Relaxed point defects in MgSiSeS2 (Cmc21)

Each is one defect in a periodic cell, named by the atoms that it adds and removes. Nearby atoms may have rearranged, and its site needn't be the most stable one. Unless it was free, the lattice is the bulk crystal's, which may come from another functional.

One interstitial Si atom (Mg12S24Se12Si13, charge +3, atomic moments summing to 0.6 μB), loosely relaxed in r2SCAN+rVV10:
61
Lattice="-10.8742 0 0 -5.4371 -9.9347 0 0 0 12.0291" pbc="T T T"
S -10.86 -5.643 1.572
S -7.24 -5.645 1.569
S -3.611 -5.661 1.687
Se -12.677 -8.718 1.833
Se -5.422 -8.719 1.825
S -9.065 -2.256 1.787
S -5.41 -2.171 1.792
S -1.849 -2.171 1.792
Se -9.049 -8.746 1.978
Si -10.895 -7.472 2.649
Si -7.207 -7.474 2.648
Si -14.49 -7.528 2.712
Mg -10.958 -3.486 2.856
Mg -7.169 -3.489 2.852
Mg -3.629 -3.511 2.935
S -9.054 -4.205 4.516
S -10.866 -7.253 4.728
S -7.254 -7.258 4.725
S -12.661 -4.196 4.699
S -5.467 -4.191 4.702
S -14.493 -7.636 4.783
Se -3.632 -1.265 4.785
Se -10.9 -1.066 4.832
Se -7.235 -1.045 4.839
Mg -9.059 -8.682 5.31
Si -9.061 -2.273 5.429
Si -5.513 -2.355 5.747
Si -1.751 -2.359 5.744
Mg -12.77 -6.373 6.032
Mg -5.346 -6.372 6.027
Si -9.062 -5.142 6.679
S -9.063 -3.009 7.458
S -3.62 -5.59 7.747
Se -12.696 -8.673 7.784
Se -5.412 -8.667 7.777
S -7.172 -5.621 7.85
S -5.469 -2.183 7.8
S -1.792 -2.189 7.798
Se -9.051 -8.798 7.932
S -10.953 -5.619 7.864
Si -14.492 -7.486 8.735
Si -10.896 -7.606 8.764
Si -7.211 -7.607 8.76
Mg -3.632 -3.383 9.074
Mg -10.981 -3.365 9.222
Mg -7.155 -3.366 9.22
S -9.069 -4.166 10.683
S -14.487 -7.655 10.784
S -10.865 -7.672 10.811
S -7.237 -7.665 10.806
S -12.744 -4.188 10.772
S -5.398 -4.189 10.773
Se -10.883 -1.125 10.84
Se -7.26 -1.127 10.847
Se -3.632 -1.106 10.848
Si -9.072 -2.3 11.744
Si -5.42 -2.293 11.755
Si -1.842 -2.294 11.755
Mg -9.051 -6.362 11.943
Mg -12.698 -6.425 12.016
Mg -5.4 -6.426 12.018

S in place of one Mg atom (Mg11S25Se12Si12, charge +2), loosely relaxed in r2SCAN+rVV10:
60
Lattice="-10.8742 0 0 -5.4371 -9.9347 0 0 0 12.0291" pbc="T T T"
Mg -12.631 -6.367 0.045
Mg -9.112 -6.375 0.039
Se -5.433 -8.625 1.635
S -7.222 -5.654 1.599
S -3.646 -5.645 1.607
S -9.077 -2.281 1.741
S -1.819 -2.281 1.743
Se -12.673 -8.72 1.772
Se -9.065 -8.729 1.777
S -10.868 -5.659 1.759
S -5.448 -2.263 1.778
Si -10.868 -7.561 2.725
Si -14.443 -7.512 2.653
Si -7.297 -7.517 2.652
Mg -10.886 -3.444 3.029
Mg -7.266 -3.426 3.023
Mg -3.631 -3.426 3.027
S -14.511 -7.638 4.705
S -7.228 -7.635 4.704
S -12.704 -4.241 4.681
S -9.067 -4.24 4.676
S -5.451 -4.23 4.661
S -10.87 -7.712 4.792
Se -10.887 -1.174 4.79
Se -7.261 -1.168 4.831
Se -3.645 -1.171 4.841
Si -9.074 -2.361 5.696
Si -5.455 -2.369 5.713
Si -1.822 -2.36 5.697
Mg -5.431 -6.386 5.932
Mg -12.669 -6.427 5.966
Mg -9.072 -6.422 5.959
S -7.242 -5.667 7.645
S -3.625 -5.664 7.649
S -10.869 -5.7 7.679
Se -5.426 -8.752 7.808
S -9.091 -2.271 7.761
S -5.451 -2.322 7.791
S -1.812 -2.268 7.763
Se -12.71 -8.773 7.975
Se -9.024 -8.774 7.983
Si -14.536 -7.515 8.65
Si -7.197 -7.518 8.646
Si -10.872 -7.525 8.759
Mg -10.89 -3.495 8.987
Mg -7.31 -3.493 8.978
Mg -3.596 -3.488 8.984
S -5.454 -4.36 10.719
S -12.692 -4.279 10.681
S -9.091 -4.281 10.678
S -14.573 -7.573 10.805
S -10.875 -7.63 10.828
S -7.165 -7.578 10.803
Se -7.239 -1.293 10.796
Se -3.668 -1.287 10.802
Se -10.888 -1.223 10.804
Si -9.086 -2.414 11.711
Si -1.814 -2.409 11.71
Si -5.451 -2.435 11.762
S -5.432 -6.557 11.948

S in place of one Mg atom (Mg11S25Se12Si12, charge -2), loosely relaxed in r2SCAN+rVV10:
60
Lattice="-10.8742 0 0 -5.4371 -9.9347 0 0 0 12.0291" pbc="T T T"
S -10.946 -5.807 1.522
S -8.956 -2.455 1.713
S -1.698 -2.342 1.717
S -5.309 -2.043 1.71
Se -9.242 -8.974 1.841
Se -12.851 -8.787 1.767
Se -5.544 -8.684 1.766
S -7.994 -5.859 1.846
S -3.283 -5.595 1.779
S -5.947 -5.395 1.807
Si -10.999 -7.65 2.593
Si -14.62 -7.466 2.625
Si -7.435 -7.731 2.685
Mg -10.788 -3.66 2.914
Mg -6.985 -3.467 2.944
Mg -3.6 -3.422 2.977
S -12.602 -4.224 4.648
S -8.941 -4.248 4.63
S -14.588 -7.614 4.704
S -10.947 -7.564 4.671
S -7.303 -7.716 4.762
S -5.304 -4.171 4.784
Se -10.783 -1.196 4.787
Se -7.176 -1.178 4.802
Se -3.536 -1.163 4.829
Si -8.983 -2.394 5.67
Si -1.713 -2.369 5.682
Si -5.353 -2.31 5.763
Mg -12.773 -6.423 5.937
Mg -9.084 -6.445 5.936
Mg -5.491 -6.445 5.968
S -10.903 -5.683 7.62
S -7.285 -5.674 7.639
S -3.648 -5.651 7.645
Se -12.746 -8.706 7.7
Se -9.094 -8.719 7.73
Se -5.462 -8.703 7.74
S -8.979 -2.346 7.737
S -1.753 -2.317 7.747
S -5.382 -2.184 7.821
Si -10.923 -7.583 8.593
Si -7.274 -7.55 8.696
Si -14.541 -7.523 8.702
Mg -10.808 -3.518 8.975
Mg -7.126 -3.534 9.038
Mg -3.609 -3.501 9.033
S -12.612 -4.264 10.645
S -9.004 -4.294 10.629
S -10.972 -7.718 10.66
S -14.662 -7.569 10.716
S -7.188 -7.609 10.715
S -5.351 -4.222 10.72
Se -10.787 -1.221 10.812
Se -7.221 -1.194 10.803
Se -3.51 -1.174 10.789
Si -8.981 -2.434 11.673
Si -5.355 -2.365 11.676
Si -1.739 -2.397 11.675
Mg -9.103 -6.6 11.781
Mg -12.82 -6.514 11.895

S in place of one Mg atom (Mg11S25Se12Si12, charge -4), loosely relaxed in r2SCAN+rVV10:
60
Lattice="-10.8742 0 0 -5.4371 -9.9347 0 0 0 12.0291" pbc="T T T"
S -5.414 -6.052 0.329
S -10.924 -5.723 1.418
S -5.422 -2.371 1.615
S -9.069 -2.373 1.719
S -1.779 -2.356 1.712
Se -12.723 -8.797 1.827
Se -9.095 -8.815 1.801
Se -5.457 -8.818 2.02
S -3.232 -5.713 2.003
S -7.836 -5.746 2.182
Si -10.904 -7.539 2.552
Si -14.513 -7.594 2.785
Si -7.308 -7.637 2.822
Mg -10.85 -3.67 2.928
Mg -7.204 -3.532 2.951
Mg -3.633 -3.511 2.964
S -10.898 -7.448 4.61
S -5.429 -4.293 4.639
S -12.667 -4.242 4.677
S -9.075 -4.247 4.731
Se -7.278 -1.219 4.717
Se -3.606 -1.241 4.682
Se -10.866 -1.184 4.772
S -7.273 -7.83 4.891
S -14.52 -7.707 4.862
Si -5.442 -2.387 5.587
Si -9.082 -2.373 5.688
Si -1.79 -2.367 5.654
Mg -12.72 -6.444 6.006
Mg -9.033 -6.521 6.08
Mg -5.493 -6.549 6.132
Se -9.367 -8.816 7.442
Se -12.71 -8.709 7.647
S -10.906 -5.666 7.645
S -5.45 -2.267 7.633
S -7.258 -5.719 7.699
S -3.617 -5.688 7.693
S -1.793 -2.249 7.723
S -9.077 -2.228 7.757
Se -5.445 -8.705 7.859
Si -10.868 -7.642 8.552
Si -14.494 -7.634 8.679
Mg -7.252 -3.539 8.836
Mg -3.625 -3.451 8.879
Mg -10.868 -3.528 8.984
Si -7.294 -7.575 9.087
S -5.427 -4.002 10.406
S -10.802 -7.564 10.647
S -12.733 -4.224 10.632
S -9.02 -4.21 10.647
S -14.373 -7.866 10.679
Se -10.88 -1.179 10.823
Se -3.549 -1.046 10.815
Se -7.299 -1.044 10.869
S -6.731 -7.088 11.163
Si -5.432 -2.287 11.542
Si -9.035 -2.351 11.67
Si -1.829 -2.362 11.667
Mg -12.826 -6.506 11.925
Mg -8.918 -6.469 12.003

S in place of one Mg atom (Mg11S25Se12Si12, charge +1, atomic moments summing to 0.7 μB), loosely relaxed in r2SCAN+rVV10:
60
Lattice="-10.8742 0 0 -5.4371 -9.9347 0 0 0 12.0291" pbc="T T T"
Mg -9.054 -6.36 0.111
Mg -12.675 -6.348 0.114
S -7.198 -5.705 1.645
S -3.672 -5.705 1.635
S -5.452 -2.259 1.748
Se -12.672 -8.72 1.795
Se -9.061 -8.724 1.805
S -10.867 -5.653 1.759
S -9.073 -2.296 1.755
S -1.827 -2.296 1.754
Se -5.428 -8.847 1.96
Si -10.869 -7.555 2.729
Si -14.48 -7.532 2.689
Si -7.254 -7.533 2.694
Mg -10.888 -3.454 3.031
Mg -7.256 -3.515 2.958
Mg -3.647 -3.513 2.954
S -12.715 -4.228 4.678
S -9.064 -4.232 4.683
S -5.452 -4.208 4.658
S -10.869 -7.678 4.799
S -14.482 -7.601 4.763
S -7.254 -7.607 4.769
Se -10.891 -1.184 4.818
Se -7.28 -1.154 4.797
Se -3.631 -1.153 4.798
Si -9.063 -2.358 5.699
Si -1.844 -2.355 5.697
Si -5.454 -2.322 5.665
Mg -5.432 -6.365 5.928
Mg -12.666 -6.388 5.962
Mg -9.071 -6.395 5.969
Se -5.426 -8.76 7.744
S -10.871 -5.669 7.683
S -7.234 -5.655 7.695
S -3.629 -5.647 7.689
S -5.455 -2.242 7.733
S -9.084 -2.278 7.769
S -1.821 -2.274 7.767
Se -12.673 -8.768 7.94
Se -9.062 -8.768 7.928
Si -7.215 -7.552 8.587
Si -14.521 -7.541 8.583
Si -10.868 -7.494 8.759
Mg -10.892 -3.484 9.022
Mg -7.255 -3.411 9.019
Mg -3.653 -3.399 9.022
S -5.45 -4.147 10.636
S -14.582 -7.788 10.74
S -7.152 -7.82 10.741
S -12.723 -4.259 10.695
S -9.064 -4.266 10.696
S -10.869 -7.554 10.83
Se -10.889 -1.223 10.817
Se -7.292 -1.167 10.841
Se -3.614 -1.148 10.845
S -5.431 -6.901 11.596
Si -9.073 -2.393 11.723
Si -1.832 -2.384 11.721
Si -5.446 -2.329 11.713

S in place of one Mg atom (Mg11S25Se12Si12, charge -1, atomic moments summing to 0.6 μB), loosely relaxed in r2SCAN+rVV10:
60
Lattice="-10.8742 0 0 -5.4371 -9.9347 0 0 0 12.0291" pbc="T T T"
S -10.902 -5.788 1.529
Se -12.809 -8.782 1.742
Se -5.512 -8.682 1.731
S -3.34 -5.612 1.727
S -8.986 -2.412 1.699
S -1.702 -2.32 1.706
S -5.305 -2.029 1.715
Se -9.205 -8.938 1.793
S -7.841 -5.84 1.805
S -5.851 -5.356 1.999
Si -10.971 -7.636 2.599
Si -14.577 -7.517 2.636
Si -7.402 -7.779 2.693
Mg -10.802 -3.617 2.93
Mg -3.569 -3.372 2.989
Mg -7.05 -3.285 2.983
S -12.619 -4.241 4.641
S -8.948 -4.247 4.619
S -14.573 -7.624 4.706
S -10.932 -7.585 4.67
S -5.337 -4.18 4.747
S -7.302 -7.726 4.757
Se -10.805 -1.209 4.792
Se -7.189 -1.164 4.826
Se -3.553 -1.167 4.83
Si -9.003 -2.399 5.679
Si -1.735 -2.386 5.687
Si -5.366 -2.318 5.76
Mg -5.487 -6.457 5.985
Mg -12.758 -6.433 5.953
Mg -9.086 -6.445 5.951
S -10.904 -5.694 7.626
S -7.287 -5.685 7.637
S -3.652 -5.665 7.64
Se -12.747 -8.721 7.698
Se -9.091 -8.738 7.722
Se -5.47 -8.718 7.742
S -8.988 -2.351 7.741
S -1.777 -2.333 7.748
S -5.389 -2.238 7.82
Si -10.92 -7.602 8.584
Si -7.281 -7.561 8.696
Si -14.545 -7.54 8.696
Mg -7.143 -3.558 9.046
Mg -10.824 -3.519 8.964
Mg -3.62 -3.542 9.05
S -12.618 -4.267 10.649
S -9.023 -4.284 10.634
S -10.972 -7.753 10.653
S -14.661 -7.564 10.712
S -7.196 -7.6 10.721
S -5.386 -4.246 10.791
Se -10.806 -1.207 10.792
Se -7.226 -1.184 10.793
Se -3.532 -1.185 10.766
Mg -9.131 -6.589 11.741
Si -8.999 -2.41 11.654
Si -5.37 -2.352 11.676
Si -1.749 -2.389 11.662
Mg -12.79 -6.522 11.849

S in place of one Si atom (Mg12S25Se12Si11, charge +1, atomic moments summing to 0.6 μB), loosely relaxed in r2SCAN+rVV10:
60
Lattice="-10.8742 0 0 -5.4371 -9.9347 0 0 0 12.0291" pbc="T T T"
S -10.861 -5.699 1.677
S -7.233 -5.673 1.664
S -3.62 -5.664 1.679
S -5.447 -2.316 1.735
S -1.798 -2.267 1.707
S -9.092 -2.249 1.72
Se -12.679 -8.752 1.816
Se -9.043 -8.749 1.822
Se -5.417 -8.731 1.806
Si -10.864 -7.567 2.708
Si -14.485 -7.542 2.689
Si -7.229 -7.547 2.687
Mg -7.31 -3.477 2.931
Mg -10.879 -3.506 2.964
Mg -3.58 -3.457 2.962
Se -3.402 -1.118 4.649
S -12.683 -4.268 4.654
S -9.059 -4.278 4.653
S -10.86 -7.675 4.773
S -14.493 -7.595 4.759
S -7.223 -7.589 4.754
S -5.469 -4.179 4.758
Se -10.858 -1.189 4.779
Se -7.403 -1.162 4.767
Si -1.768 -2.383 5.649
Si -9.121 -2.416 5.678
S -5.48 -2.341 5.725
Mg -12.654 -6.436 6.005
Mg -9.062 -6.447 6.008
Mg -5.424 -6.496 6.079
S -10.858 -5.673 7.69
S -7.243 -5.692 7.697
S -3.606 -5.684 7.69
S -9.052 -2.311 7.743
S -5.493 -2.297 7.705
S -1.858 -2.29 7.721
Se -12.673 -8.728 7.812
Se -9.054 -8.736 7.81
Se -5.42 -8.745 7.819
Si -14.484 -7.562 8.719
Si -7.24 -7.573 8.718
Si -10.862 -7.549 8.712
Mg -3.575 -3.563 9.041
Mg -10.9 -3.481 8.985
Mg -7.343 -3.586 9.066
S -12.675 -4.274 10.694
S -9.12 -4.272 10.714
S -5.45 -4.267 10.653
S -10.867 -7.655 10.777
S -7.243 -7.653 10.782
S -14.483 -7.648 10.783
Se -10.889 -1.192 10.768
Se -7.258 -1.224 10.775
Se -3.651 -1.225 10.771
Si -9.09 -2.377 11.684
Si -5.452 -2.396 11.691
Si -1.812 -2.382 11.673
Mg -9.058 -6.456 12.021
Mg -12.672 -6.45 12.026
Mg -5.424 -6.448 12.013

Se in place of one Mg atom (Mg11S24Se13Si12, charge +2), relaxed in r2SCAN+rVV10:
60
Lattice="-10.8742 0 0 -5.4371 -9.9347 0 0 0 12.0291" pbc="T T T"
Mg -12.612 -6.384 0.018
Mg -9.122 -6.391 0.013
S -7.267 -5.655 1.642
S -3.601 -5.651 1.643
Se -5.432 -8.654 1.688
S -10.867 -5.666 1.742
S -9.074 -2.281 1.742
S -1.814 -2.281 1.743
Se -12.667 -8.731 1.781
Se -9.063 -8.741 1.782
S -5.445 -2.26 1.77
Si -10.863 -7.562 2.722
Si -14.432 -7.536 2.682
Si -7.305 -7.537 2.682
Mg -10.882 -3.454 3.025
Mg -7.263 -3.403 3.038
Mg -3.627 -3.397 3.04
S -14.503 -7.641 4.73
S -7.23 -7.643 4.731
S -12.702 -4.24 4.681
S -9.064 -4.242 4.679
S -5.446 -4.229 4.659
S -10.869 -7.698 4.786
Se -10.884 -1.178 4.786
Se -7.259 -1.17 4.829
Se -3.642 -1.171 4.834
Si -9.074 -2.362 5.696
Si -5.45 -2.368 5.712
Si -1.818 -2.36 5.696
Mg -5.43 -6.383 5.95
Mg -12.663 -6.422 5.978
Mg -9.072 -6.424 5.977
S -10.867 -5.691 7.686
S -7.24 -5.668 7.657
S -3.622 -5.665 7.66
Se -5.428 -8.753 7.81
S -9.092 -2.265 7.761
S -5.448 -2.316 7.788
S -1.804 -2.262 7.761
Se -12.689 -8.769 7.906
Se -9.039 -8.772 7.9
Si -14.512 -7.534 8.635
Si -7.222 -7.536 8.635
Si -10.865 -7.536 8.734
Mg -10.887 -3.49 8.995
Mg -7.309 -3.482 8.972
Mg -3.588 -3.476 8.976
S -12.697 -4.273 10.683
S -9.079 -4.275 10.681
S -5.448 -4.307 10.699
S -10.869 -7.661 10.804
S -14.49 -7.629 10.773
S -7.244 -7.636 10.772
Se -7.242 -1.261 10.793
Se -3.655 -1.253 10.795
Se -10.886 -1.221 10.812
Si -9.076 -2.405 11.711
Si -1.819 -2.401 11.71
Si -5.444 -2.39 11.751
Se -5.427 -6.528 11.998

Se in place of one Mg atom (Mg11S24Se13Si12, charge -2), relaxed in r2SCAN+rVV10:
60
Lattice="-10.8742 0 0 -5.4371 -9.9347 0 0 0 12.0291" pbc="T T T"
S -10.88 -5.796 1.531
S -8.998 -2.447 1.714
S -1.769 -2.356 1.719
S -5.391 -2.051 1.704
Se -9.166 -8.938 1.812
Se -12.782 -8.809 1.784
Se -5.488 -8.83 1.814
S -13.913 -5.643 1.817
Se -5.521 -5.536 1.771
S -7.884 -5.819 1.861
Si -10.945 -7.653 2.59
Si -14.619 -7.495 2.623
Si -7.344 -7.713 2.673
Mg -10.842 -3.635 2.931
Mg -7.055 -3.537 2.926
Mg -3.697 -3.454 2.955
S -9.002 -4.238 4.641
S -14.555 -7.615 4.707
S -10.908 -7.559 4.669
S -12.668 -4.216 4.651
S -7.268 -7.715 4.756
S -5.39 -4.159 4.781
Se -10.839 -1.195 4.792
Se -7.237 -1.159 4.806
Se -3.593 -1.155 4.825
Si -9.033 -2.381 5.675
Si -1.775 -2.362 5.685
Si -5.418 -2.288 5.76
Mg -12.743 -6.422 5.931
Mg -9.052 -6.442 5.934
Mg -5.465 -6.447 5.962
S -10.886 -5.679 7.622
S -7.266 -5.663 7.64
S -3.632 -5.642 7.637
Se -12.727 -8.695 7.713
Se -9.057 -8.711 7.716
Se -5.443 -8.699 7.747
S -9.029 -2.325 7.743
S -1.799 -2.304 7.751
S -5.422 -2.171 7.819
Si -10.888 -7.582 8.585
Si -14.527 -7.509 8.704
Si -7.248 -7.535 8.703
Mg -10.853 -3.512 8.974
Mg -7.176 -3.509 9.027
Mg -3.651 -3.495 9.026
S -12.655 -4.264 10.64
S -9.044 -4.287 10.631
S -10.9 -7.732 10.653
S -7.154 -7.597 10.721
S -14.637 -7.543 10.721
S -5.407 -4.198 10.707
Se -10.837 -1.216 10.817
Se -7.275 -1.173 10.802
Se -3.55 -1.165 10.789
Si -9.028 -2.426 11.672
Si -1.784 -2.399 11.676
Si -5.405 -2.34 11.664
Mg -12.734 -6.555 11.845
Mg -9.051 -6.583 11.825

Se in place of one Mg atom (Mg11S24Se13Si12, charge -4), loosely relaxed in r2SCAN+rVV10:
60
Lattice="-10.8742 0 0 -5.4371 -9.9347 0 0 0 12.0291" pbc="T T T"
Se -4.249 -5.856 1.112
S -10.785 -5.708 1.257
Se -12.786 -8.762 1.668
S -9.178 -2.423 1.737
S -5.463 -2.38 1.7
S -1.896 -2.413 1.749
Se -9.206 -8.697 1.767
S -7.463 -5.696 1.758
Se -5.59 -8.889 1.924
Si -7.349 -7.608 2.617
Si -14.551 -7.479 2.622
Si -11.193 -7.338 2.636
Mg -3.612 -3.948 2.711
Mg -11.093 -3.836 2.917
Mg -7.293 -3.575 2.942
S -12.899 -5.915 3.284
S -9.173 -4.207 4.631
S -5.391 -4.24 4.591
S -14.696 -7.926 4.723
S -10.801 -7.751 4.687
S -7.337 -7.581 4.727
Se -7.284 -1.231 4.711
Se -10.867 -0.968 4.896
Se -3.701 -0.97 4.899
S -12.701 -3.885 5.029
Si -9.153 -2.322 5.646
Si -5.413 -2.346 5.602
Mg -12.78 -6.542 5.694
Mg -5.457 -6.493 5.903
Mg -9.126 -6.413 5.933
Si -1.838 -2.017 5.869
S -3.607 -5.686 7.546
Se -12.657 -8.724 7.613
S -10.939 -5.631 7.595
S -7.279 -5.648 7.6
Se -9.084 -8.668 7.736
Se -5.486 -8.685 7.687
S -9.08 -2.312 7.724
S -5.477 -2.348 7.676
S -1.865 -1.998 7.956
Si -14.487 -7.577 8.571
Si -10.911 -7.518 8.582
Si -7.257 -7.508 8.682
Mg -3.663 -3.504 8.943
Mg -10.932 -3.456 8.96
Mg -7.264 -3.53 8.984
S -14.532 -7.748 10.566
S -10.903 -7.619 10.633
S -12.731 -4.254 10.609
S -9.099 -4.266 10.615
S -5.463 -4.233 10.589
S -7.096 -7.575 10.69
Se -7.319 -1.206 10.825
Se -10.918 -1.215 10.866
Se -3.664 -1.17 10.871
Si -9.105 -2.436 11.702
Si -5.485 -2.432 11.654
Si -1.873 -2.419 11.699
Mg -8.933 -6.605 11.938
Mg -12.854 -6.522 11.906

Se in place of one Mg atom (Mg11S24Se13Si12, charge +1, atomic moments summing to 0.7 μB), loosely relaxed in r2SCAN+rVV10:
60
Lattice="-10.8742 0 0 -5.4371 -9.9347 0 0 0 12.0291" pbc="T T T"
Mg -12.659 -6.384 0.042
Mg -9.077 -6.397 0.04
S -7.202 -5.748 1.644
S -3.669 -5.742 1.635
S -10.868 -5.675 1.73
S -9.07 -2.311 1.743
S -5.447 -2.262 1.727
S -1.819 -2.306 1.743
Se -9.061 -8.753 1.811
Se -12.671 -8.743 1.81
Se -5.431 -8.908 1.983
Si -14.49 -7.602 2.713
Si -10.864 -7.566 2.725
Si -7.25 -7.607 2.721
Mg -10.883 -3.476 3.017
Mg -7.244 -3.47 2.973
Mg -3.648 -3.466 2.97
S -5.447 -4.225 4.646
S -9.055 -4.251 4.668
S -12.712 -4.248 4.665
S -10.869 -7.667 4.791
S -14.478 -7.604 4.777
S -7.258 -7.612 4.785
Se -10.884 -1.202 4.801
Se -7.273 -1.171 4.776
Se -3.629 -1.174 4.781
Si -9.06 -2.374 5.684
Si -1.832 -2.371 5.683
Si -5.451 -2.339 5.659
Mg -12.663 -6.398 5.993
Mg -9.072 -6.402 5.997
Mg -5.431 -6.377 5.965
S -10.868 -5.662 7.694
S -7.233 -5.649 7.696
S -3.627 -5.642 7.688
S -5.448 -2.247 7.723
Se -5.427 -8.741 7.784
S -9.082 -2.277 7.751
S -1.808 -2.271 7.75
Se -12.682 -8.737 7.878
Se -9.048 -8.741 7.869
Si -14.515 -7.525 8.636
Si -7.22 -7.534 8.64
Si -10.865 -7.517 8.728
Mg -10.884 -3.476 9.02
Mg -7.26 -3.416 8.995
Mg -3.631 -3.406 8.994
S -5.441 -4.113 10.616
S -9.052 -4.256 10.689
S -12.717 -4.246 10.69
S -14.476 -7.715 10.76
S -7.26 -7.745 10.764
S -10.871 -7.605 10.799
Se -10.881 -1.207 10.819
Se -7.292 -1.14 10.821
Se -3.606 -1.125 10.826
Si -9.063 -2.38 11.708
Si -1.83 -2.369 11.706
Si -5.444 -2.292 11.686
Se -5.436 -6.709 11.903

Se in place of one Mg atom (Mg11S24Se13Si12, charge -1, atomic moments summing to 0.6 μB), relaxed in r2SCAN+rVV10:
60
Lattice="-10.8742 0 0 -5.4371 -9.9347 0 0 0 12.0291" pbc="T T T"
S -10.891 -5.775 1.566
Se -5.49 -5.574 1.603
Se -5.449 -8.539 1.696
S -5.422 -2.356 1.671
S -9.065 -2.345 1.727
S -1.778 -2.321 1.73
Se -12.685 -8.863 1.796
Se -9.106 -8.891 1.804
S -13.941 -5.694 1.818
S -7.874 -5.722 1.821
Si -10.889 -7.629 2.615
Si -14.414 -7.588 2.702
Si -7.37 -7.613 2.701
Mg -10.864 -3.597 2.943
Mg -7.235 -3.481 3.02
Mg -3.604 -3.46 3.023
S -10.883 -7.592 4.689
S -12.659 -4.238 4.686
S -9.067 -4.241 4.687
S -5.423 -4.208 4.702
S -14.518 -7.688 4.758
S -7.247 -7.693 4.758
Se -10.867 -1.18 4.787
Se -7.253 -1.191 4.775
Se -3.609 -1.187 4.781
Si -9.066 -2.365 5.688
Si -1.79 -2.362 5.689
Si -5.43 -2.335 5.71
Mg -12.706 -6.45 5.978
Mg -9.054 -6.455 5.981
Mg -5.444 -6.438 5.99
S -7.264 -5.672 7.637
S -3.614 -5.662 7.627
Se -12.706 -8.723 7.734
Se -9.055 -8.727 7.731
S -10.876 -5.687 7.659
Se -5.439 -8.699 7.758
S -9.049 -2.287 7.752
S -1.805 -2.281 7.752
S -5.431 -2.208 7.763
Si -10.88 -7.596 8.614
Si -14.509 -7.527 8.708
Si -7.25 -7.541 8.711
Mg -10.865 -3.494 8.985
Mg -7.207 -3.507 8.984
Mg -3.645 -3.499 8.98
S -9.056 -4.256 10.645
S -12.672 -4.247 10.649
S -5.419 -4.23 10.594
S -10.893 -7.749 10.684
S -7.164 -7.583 10.733
S -14.624 -7.544 10.727
Se -10.865 -1.191 10.822
Se -7.27 -1.17 10.819
Se -3.591 -1.159 10.818
Si -5.424 -2.407 11.595
Si -9.052 -2.394 11.682
Si -1.804 -2.384 11.684
Mg -12.718 -6.532 11.817
Mg -9.066 -6.543 11.804

Se in place of one Mg atom (Mg11S24Se13Si12, charge -3, atomic moments summing to 0.7 μB), loosely relaxed in r2SCAN+rVV10:
60
Lattice="-10.8742 0 0 -5.4371 -9.9347 0 0 0 12.0291" pbc="T T T"
S -10.696 -5.686 1.277
Se -4.092 -5.743 1.319
Se -12.775 -8.777 1.621
S -7.261 -5.715 1.641
S -9.151 -2.401 1.718
S -1.865 -2.375 1.737
S -5.479 -2.34 1.721
Se -9.184 -8.687 1.758
Se -5.553 -8.893 1.896
Si -7.317 -7.595 2.594
Si -11.152 -7.356 2.571
Si -14.554 -7.589 2.67
Mg -11.036 -3.763 2.885
Mg -7.3 -3.602 2.914
Mg -3.615 -3.666 2.96
S -12.95 -5.947 3.148
S -5.461 -4.258 4.64
S -9.171 -4.218 4.61
S -10.873 -7.664 4.655
S -7.352 -7.565 4.695
Se -7.302 -1.218 4.73
S -14.693 -7.951 4.766
Se -3.724 -1.059 4.83
Se -10.902 -1.016 4.88
S -12.722 -3.944 4.954
Si -5.469 -2.362 5.639
Si -9.154 -2.336 5.639
Mg -12.832 -6.505 5.73
Mg -5.487 -6.516 5.934
Mg -9.14 -6.403 5.937
Si -1.857 -2.076 5.852
S -7.303 -5.674 7.621
S -3.645 -5.672 7.553
S -10.969 -5.638 7.585
Se -12.704 -8.721 7.66
Se -9.117 -8.678 7.686
Se -5.478 -8.705 7.705
S -9.089 -2.342 7.712
S -5.489 -2.314 7.709
S -1.888 -2.045 7.926
Si -14.515 -7.546 8.611
Si -10.928 -7.527 8.573
Si -7.281 -7.554 8.667
Mg -10.938 -3.473 8.957
Mg -7.256 -3.544 8.998
Mg -3.691 -3.516 8.976
S -14.577 -7.628 10.62
S -10.87 -7.633 10.627
S -12.735 -4.256 10.624
S -9.101 -4.274 10.605
S -7.129 -7.685 10.673
S -5.467 -4.265 10.65
Se -10.913 -1.221 10.841
Se -7.305 -1.217 10.807
Se -3.672 -1.176 10.856
Si -9.098 -2.434 11.679
Si -5.48 -2.436 11.67
Si -1.873 -2.406 11.689
Mg -8.886 -6.58 11.897
Mg -12.769 -6.523 11.863

Se in place of one Si atom (Mg12S24Se13Si11, charge +2), relaxed in r2SCAN+rVV10:
60
Lattice="-10.8742 0 0 -5.4371 -9.9347 0 0 0 12.0291" pbc="T T T"
S -7.248 -5.728 1.647
S -10.849 -5.752 1.666
S -3.609 -5.726 1.669
S -9.084 -2.264 1.712
S -5.445 -2.323 1.737
S -1.802 -2.282 1.709
Se -5.423 -8.776 1.81
Se -9.033 -8.851 1.915
Se -12.677 -8.818 1.865
Si -14.491 -7.595 2.697
Si -10.862 -7.603 2.72
Si -7.223 -7.585 2.698
Mg -10.872 -3.529 2.939
Mg -7.301 -3.532 2.872
Mg -3.584 -3.528 2.891
S -12.697 -4.232 4.642
S -9.034 -4.224 4.644
S -5.437 -4.257 4.672
Se -7.34 -1.069 4.731
Se -3.553 -1.089 4.659
S -14.487 -7.627 4.771
S -10.866 -7.639 4.786
S -7.234 -7.592 4.766
Se -10.881 -1.148 4.761
Si -1.767 -2.364 5.649
Si -9.123 -2.368 5.668
Se -5.452 -2.302 5.753
Mg -12.668 -6.42 6.022
Mg -9.058 -6.416 6.021
Mg -5.424 -6.512 6.08
S -10.862 -5.656 7.692
S -7.234 -5.68 7.697
S -3.615 -5.676 7.689
S -9.033 -2.272 7.726
S -1.89 -2.253 7.706
Se -12.674 -8.711 7.818
Se -9.055 -8.714 7.806
Se -5.424 -8.748 7.826
S -5.46 -2.166 7.897
Si -14.491 -7.558 8.721
Si -7.239 -7.566 8.72
Si -10.863 -7.537 8.714
Mg -10.901 -3.455 8.969
Mg -7.321 -3.582 9.063
Mg -3.59 -3.574 9.057
S -12.67 -4.256 10.684
S -5.453 -4.281 10.679
S -9.12 -4.248 10.687
S -14.48 -7.66 10.784
S -10.862 -7.663 10.781
S -7.248 -7.681 10.785
Se -10.892 -1.17 10.768
Se -7.246 -1.202 10.787
Se -3.657 -1.202 10.787
Si -9.089 -2.362 11.67
Si -5.45 -2.402 11.691
Si -1.814 -2.368 11.665
Mg -5.428 -6.479 12.003
Mg -12.669 -6.447 11.993
Mg -9.053 -6.438 11.973
